Relaxed structures from a DFT study of gaseous TiCp(NH2); name: amido(cyclopentadienyl)titanium

They can include metastable forms and fragments. An ion may have rearranged or come apart. Learned potentials proposed many of the starting structures.

The neutral form of TiCp(NH2) (5 C, 7 H, 1 N and 1 Ti atoms, triplet), relaxed in ωB97X-D3(BJ):
14
pbc="F F F"
Ti -0.235 -0.554 0.731
C 0.392 -0.29 -1.493
C -0.813 0.447 -1.322
C -0.551 1.518 -0.429
C 0.812 1.447 -0.05
C 1.399 0.331 -0.701
H 0.528 -1.16 -2.135
H -1.771 0.233 -1.797
H -1.272 2.263 -0.091
H 1.318 2.124 0.641
H 2.441 0.017 -0.626
N -0.653 -1.863 2.132
H -0.198 -2.747 2.325
H -1.397 -1.766 2.813

The cation of TiCp(NH2) (5 C, 7 H, 1 N and 1 Ti atoms, charge +1, doublet), relaxed in ωB97X-D3(BJ):
14
pbc="F F F"
Ti -0.486 -0.655 0.476
C -0.438 0.421 -1.628
C -0.613 1.386 -0.604
C 0.536 1.348 0.246
C 1.409 0.341 -0.25
C 0.798 -0.239 -1.404
H -1.146 0.202 -2.43
H -1.47 2.054 -0.492
H 0.715 1.985 1.114
H 2.379 0.066 0.17
H 1.217 -1.039 -2.017
N -0.869 -1.72 1.964
H -1.518 -1.493 2.713
H -0.514 -2.657 2.141

The anion of TiCp(NH2) (5 C, 7 H, 1 N and 1 Ti atoms, charge -1, doublet), relaxed in ωB97X-D3(BJ):
14
pbc="F F F"
Ti -0.277 -0.194 1.06
C 0.22 -0.43 -1.218
C -0.899 0.449 -1.162
C -0.467 1.664 -0.568
C 0.904 1.54 -0.252
C 1.335 0.247 -0.648
H 0.224 -1.439 -1.633
H -1.907 0.229 -1.515
H -1.096 2.528 -0.35
H 1.514 2.293 0.249
H 2.343 -0.155 -0.539
N -0.567 -1.919 1.967
H -0.562 -2.878 1.644
H -0.762 -1.935 2.965
